Relaxed structures: F-43m CdSe(100) on P42/nmc HgI2(001)

2 cells of CdSe(100) on 2 of HgI2(001), with [001] along [110]; the film is strained by +1.9% and +1.9% in the plane and −2.7% along its normal. The learned potential PET-MAD placed the film on the substrate, for up to three pairs of terminations. DFT then relaxed up to 6 Å on each side of the interface, with the rest of the substrate held and the rest of the film rigid, and the same atoms of each slab alone.

The interface (16 Cd, 8 Hg, 16 I and 16 Se atoms), relaxed in r2SCAN+rVV10:
56
Lattice="4.4026 4.4026 0 -4.4026 4.4026 0 0 0 60.48" pbc="T T F"
I -2.188 4.402 7.3
I 2.215 4.402 7.3
Hg -4.388 4.395 9.072
Hg 0.015 4.395 9.072
I 0.012 2.2 10.837
I 0.012 6.602 10.837
I -2.201 4.403 13.484
I 2.201 4.403 13.484
Hg -2.201 2.201 15.254
Hg 2.201 2.201 15.254
I 0 2.201 17.024
I 0 6.604 17.024
I -2.201 4.403 19.769
I 2.201 4.403 19.769
Hg 0 0 21.54
Hg 0 4.403 21.54
I 0 2.201 23.31
I 0 6.604 23.31
I -2.221 4.391 25.981
I 2.16 4.391 25.982
Hg -2.117 2.181 27.744
Hg -2.102 6.581 27.741
I 0.064 2.089 29.5
I 0.063 6.748 29.509
Cd 0.027 4.402 31.86
Se -2.429 4.4 32.21
Se 2.484 4.4 32.208
Cd -2.173 2.197 33.726
Cd -2.174 6.603 33.727
Se 0.028 2.211 35.216
Se 0.028 6.588 35.215
Cd -4.375 4.399 36.694
Cd 0.028 4.399 36.694
Se -2.173 4.399 38.18
Se 2.229 4.399 38.18
Cd -2.173 2.198 39.666
Cd -2.173 6.601 39.666
Se 0.028 2.198 41.152
Se 0.028 6.601 41.152
Cd -4.375 4.399 42.638
Cd 0.028 4.399 42.638
Se -2.173 4.399 44.123
Se 2.229 4.399 44.123
Cd -2.173 2.198 45.609
Cd -2.173 6.601 45.609
Se 0.028 2.198 47.095
Se 0.028 6.601 47.095
Cd -4.375 4.399 48.581
Cd 0.028 4.399 48.581
Se -2.186 4.407 50.059
Se 2.242 4.402 50.057
Cd -2.174 2.202 51.565
Cd -2.167 6.606 51.57
Se 0.029 2.46 53.077
Se 0.03 6.367 53.089
Cd -4.372 4.415 53.167

The strained slab of F-43m CdSe(100) alone (16 Cd and 16 Se atoms), relaxed in r2SCAN+rVV10:
32
Lattice="4.4026 4.4026 0 -4.4026 4.4026 0 0 0 34.56" pbc="T T F"
Cd 0.023 4.39 6.747
Se -2.426 4.398 6.832
Se 2.472 4.396 6.831
Cd -2.174 2.194 8.349
Cd -2.175 6.598 8.353
Se 0.025 2.21 9.861
Se 0.026 6.589 9.86
Cd -4.372 4.399 11.339
Cd 0.031 4.399 11.339
Se -2.171 4.399 12.825
Se 2.232 4.399 12.825
Cd -2.171 2.197 14.311
Cd -2.171 6.6 14.311
Se 0.031 2.197 15.797
Se 0.031 6.6 15.797
Cd -4.372 4.399 17.283
Cd 0.031 4.399 17.283
Se -2.171 4.399 18.769
Se 2.232 4.399 18.769
Cd -2.171 2.197 20.255
Cd -2.171 6.6 20.255
Se 0.031 2.197 21.741
Se 0.031 6.6 21.741
Cd -4.372 4.399 23.227
Cd 0.031 4.399 23.227
Se -2.183 4.406 24.704
Se 2.245 4.401 24.703
Cd -2.172 2.201 26.21
Cd -2.164 6.605 26.215
Se 0.031 2.459 27.723
Se 0.033 6.367 27.734
Cd -4.369 4.414 27.813

The interface (16 Cd, 8 Hg, 16 I and 16 Se atoms), relaxed in r2SCAN+rVV10:
56
Lattice="4.4026 4.4026 0 -4.4026 4.4026 0 0 0 64" pbc="T T F"
I -2.188 4.402 7.66
I 2.215 4.402 7.66
Hg -4.388 4.395 9.431
Hg 0.015 4.395 9.431
I 0.012 2.2 11.197
I 0.012 6.602 11.197
I -2.201 4.403 13.844
I 2.201 4.403 13.844
Hg -2.201 2.201 15.614
Hg 2.201 2.201 15.614
I 0 2.201 17.384
I 0 6.604 17.384
I -2.201 4.403 20.129
I 2.201 4.403 20.129
Hg 0 0 21.899
Hg 0 4.403 21.899
I 0 2.201 23.669
I 0 6.604 23.669
I -2.228 4.421 26.31
I 2.168 4.406 26.377
Hg -2.151 2.236 28.087
Hg -2.15 6.562 28.119
I 0.023 2.271 29.866
I 0.039 6.677 29.867
Se -2.195 4.491 32.014
Cd -3.896 4.531 33.832
Cd -0.502 4.532 33.839
Se -0.003 2.323 35.241
Se -0.006 6.732 35.242
Cd -2.206 2.304 36.733
Cd 2.196 2.34 36.735
Se -2.207 4.523 38.211
Se 2.196 4.523 38.211
Cd -0.005 0.121 39.697
Cd -0.005 4.523 39.697
Se -0.005 2.322 41.183
Se -0.005 6.725 41.183
Cd -2.207 2.322 42.669
Cd 2.196 2.322 42.669
Se -2.207 4.523 44.155
Se 2.196 4.523 44.155
Cd -0.005 0.121 45.641
Cd -0.005 4.523 45.641
Se -0.005 2.322 47.127
Se -0.005 6.725 47.127
Cd -2.207 2.322 48.613
Cd 2.196 2.322 48.613
Se -2.207 4.523 50.099
Se 2.196 4.523 50.099
Cd 0.018 0.124 51.572
Cd -0.03 4.53 51.574
Se 0.004 2.326 53.077
Se 0.002 6.729 53.081
Cd 2.203 2.872 54.477
Cd 2.209 6.193 54.476
Se 2.183 4.532 56.345

The strained slab of F-43m CdSe(100) alone (16 Cd and 16 Se atoms), relaxed in r2SCAN+rVV10:
32
Lattice="4.4026 4.4026 0 -4.4026 4.4026 0 0 0 38.4" pbc="T T F"
Se -2.207 4.515 7.013
Cd -3.864 4.538 8.874
Cd -0.551 4.538 8.876
Se -0.009 2.332 10.279
Se -0.01 6.737 10.28
Cd -2.211 2.305 11.775
Cd 2.191 2.346 11.777
Se -2.217 4.527 13.256
Se 2.185 4.527 13.256
Cd -0.016 0.125 14.742
Cd -0.016 4.527 14.742
Se -0.016 2.326 16.228
Se -0.016 6.729 16.228
Cd -2.217 2.326 17.714
Cd 2.185 2.326 17.714
Se -2.217 4.527 19.2
Se 2.185 4.527 19.2
Cd -0.016 0.125 20.686
Cd -0.016 4.527 20.686
Se -0.016 2.326 22.172
Se -0.016 6.729 22.172
Cd -2.217 2.326 23.658
Cd 2.185 2.326 23.658
Se -2.217 4.527 25.144
Se 2.185 4.527 25.144
Cd 0.008 0.128 26.617
Cd -0.041 4.534 26.619
Se -0.007 2.33 28.121
Se -0.009 6.733 28.125
Cd 2.193 2.876 29.522
Cd 2.198 6.197 29.521
Se 2.172 4.536 31.39
